Relaxed structures: monolayer PtS2 on TaN(100)

The learned potential PET-MAD placed the sheet on the contact. DFT then relaxed the sheet and the contact's outer planes.

The sheet on a slab of the contact (N32Pt7S14Ta32), relaxed in r2SCAN+rVV10:
85
Lattice="0 6.1025 0 -12.3315 -3.0513 0 0 0 25.9761" pbc="T T F"
N -9.249 0 6.996
N -6.166 0 6.996
N -3.083 0 6.996
N 0 0 6.996
N -9.249 3.051 6.996
N -6.166 3.051 6.996
N -3.083 3.051 6.996
N 0 3.051 6.996
Ta -10.79 -1.526 7.395
Ta -7.707 -1.526 7.395
Ta -10.79 1.526 7.395
Ta -7.707 1.526 7.395
Ta -4.624 1.526 7.395
Ta -1.541 1.526 7.395
Ta -4.624 4.577 7.395
Ta -1.541 4.577 7.395
Ta -9.249 0 9.321
Ta -6.166 0 9.321
Ta -3.083 0 9.321
Ta 0 0 9.321
Ta -9.249 3.051 9.321
Ta -6.166 3.051 9.321
Ta -3.083 3.051 9.321
Ta 0 3.051 9.321
N -10.79 -1.526 9.549
N -7.707 -1.526 9.549
N -10.79 1.526 9.549
N -7.707 1.526 9.549
N -4.624 1.526 9.549
N -1.541 1.526 9.549
N -4.624 4.577 9.549
N -1.541 4.577 9.549
N -9.249 0 11.577
N -6.166 0 11.577
N -3.083 0 11.577
N 0 0 11.577
N -9.249 3.051 11.577
N -6.166 3.051 11.577
N -3.083 3.051 11.577
N 0 3.051 11.577
Ta -10.79 -1.526 11.863
Ta -7.707 -1.526 11.863
Ta -10.79 1.526 11.863
Ta -7.707 1.526 11.863
Ta -4.624 1.526 11.863
Ta -1.541 1.526 11.863
Ta -4.624 4.577 11.863
Ta -1.541 4.577 11.863
Ta -9.357 3.065 13.824
Ta -12.234 -2.947 13.89
Ta -9.159 -0.029 13.907
Ta -6.049 -0.042 13.893
Ta -2.923 0.023 13.9
Ta -6.341 3.023 13.894
Ta -3.179 3.026 13.886
Ta -0.056 3.094 13.884
N -10.768 -1.39 14.019
N -10.786 1.477 14.002
N -7.745 1.493 14.032
N -4.647 1.52 14.021
N -4.601 4.553 14.009
N -1.507 4.592 14.034
N -7.717 -1.521 14.06
N -1.518 1.586 14.069
S -11.142 3.163 16.205
S -5.58 -0.068 16.434
S -2.183 -0.012 16.437
S -3.681 3.008 16.439
S -0.226 3.054 16.425
S -9.016 -0.055 16.459
S -7.154 2.965 16.452
Pt -10.834 -1.049 17.611
Pt -8.993 1.958 17.606
Pt -7.25 -1.114 17.694
Pt -5.472 1.94 17.703
Pt -2 1.985 17.687
Pt -3.776 5.009 17.727
Pt -0.229 5.046 17.657
S -9.095 -2.154 18.834
S -10.708 1.021 18.858
S -0.23 0.974 18.915
S -3.753 0.944 18.993
S -5.515 3.958 18.98
S -1.943 4.006 18.969
S -6.939 0.759 19.132

The sheet on a slab of the contact (N40Pt7S14Ta40), relaxed in r2SCAN+rVV10:
101
Lattice="0 6.1025 0 -12.3315 -3.0513 0 0 0 28.2501" pbc="T T F"
N -10.79 -1.526 6.966
N -7.707 -1.526 6.966
N -10.79 1.526 6.966
N -7.707 1.526 6.966
N -4.624 1.526 6.966
N -1.541 1.526 6.966
N -4.624 4.577 6.966
N -1.541 4.577 6.966
Ta -9.249 0 7.371
Ta -6.166 0 7.371
Ta -3.083 0 7.371
Ta 0 0 7.371
Ta -9.249 3.051 7.371
Ta -6.166 3.051 7.371
Ta -3.083 3.051 7.371
Ta 0 3.051 7.371
Ta -10.79 -1.526 9.3
Ta -7.707 -1.526 9.3
Ta -10.79 1.526 9.3
Ta -7.707 1.526 9.3
Ta -4.624 1.526 9.3
Ta -1.541 1.526 9.3
Ta -4.624 4.577 9.3
Ta -1.541 4.577 9.3
N -9.249 0 9.552
N -6.166 0 9.552
N -3.083 0 9.552
N 0 0 9.552
N -9.249 3.051 9.552
N -6.166 3.051 9.552
N -3.083 3.051 9.552
N 0 3.051 9.552
N -10.79 -1.526 11.503
N -7.707 -1.526 11.503
N -10.79 1.526 11.503
N -7.707 1.526 11.503
N -4.624 1.526 11.503
N -1.541 1.526 11.503
N -4.624 4.577 11.503
N -1.541 4.577 11.503
Ta -9.249 0 11.886
Ta -6.166 0 11.886
Ta -3.083 0 11.886
Ta 0 0 11.886
Ta -9.249 3.051 11.886
Ta -6.166 3.051 11.886
Ta -3.083 3.051 11.886
Ta 0 3.051 11.886
Ta -10.79 -1.526 13.847
Ta -7.707 -1.526 13.847
Ta -10.79 1.526 13.847
Ta -7.707 1.526 13.847
Ta -4.624 1.526 13.847
Ta -1.541 1.526 13.847
Ta -4.624 4.577 13.847
Ta -1.541 4.577 13.847
N -9.249 0 14.148
N -6.166 0 14.148
N -3.083 0 14.148
N 0 0 14.148
N -9.249 3.051 14.148
N -6.166 3.051 14.148
N -3.083 3.051 14.148
N 0 3.051 14.148
N -4.606 4.553 16.049
N -1.56 4.553 16.047
N -10.763 -1.538 16.095
N -7.675 -1.55 16.092
N -10.822 1.501 16.09
N -7.733 1.514 16.096
N -4.597 1.52 16.052
N -1.567 1.519 16.051
Ta -12.275 -0.068 16.344
Ta -6.107 -0.018 16.302
Ta -6.22 2.986 16.343
Ta -0.061 6.084 16.303
Ta -9.164 -0.045 16.359
Ta -9.333 3.005 16.358
Ta -3.081 3.015 16.357
Ta -3.084 -0.019 16.537
S -1.309 0.056 18.549
S -4.87 0.056 18.551
S -11.959 -0.061 18.705
S -8.476 -0.039 18.701
S -10.031 3.011 18.7
S -6.546 2.992 18.706
S -3.086 2.995 18.716
Pt -6.586 -1.085 19.926
Pt -11.92 1.965 19.926
Pt -3.086 5.009 19.914
Pt -10.143 -1.085 19.991
Pt -8.363 1.967 19.991
Pt -4.841 1.978 19.973
Pt -1.334 1.977 19.973
S -11.897 -2.132 21.222
S -10.176 0.949 21.239
S -6.61 0.919 21.223
S -3.088 0.918 21.21
S -8.326 4.005 21.236
S -4.831 4.01 21.222
S -1.34 4.008 21.223
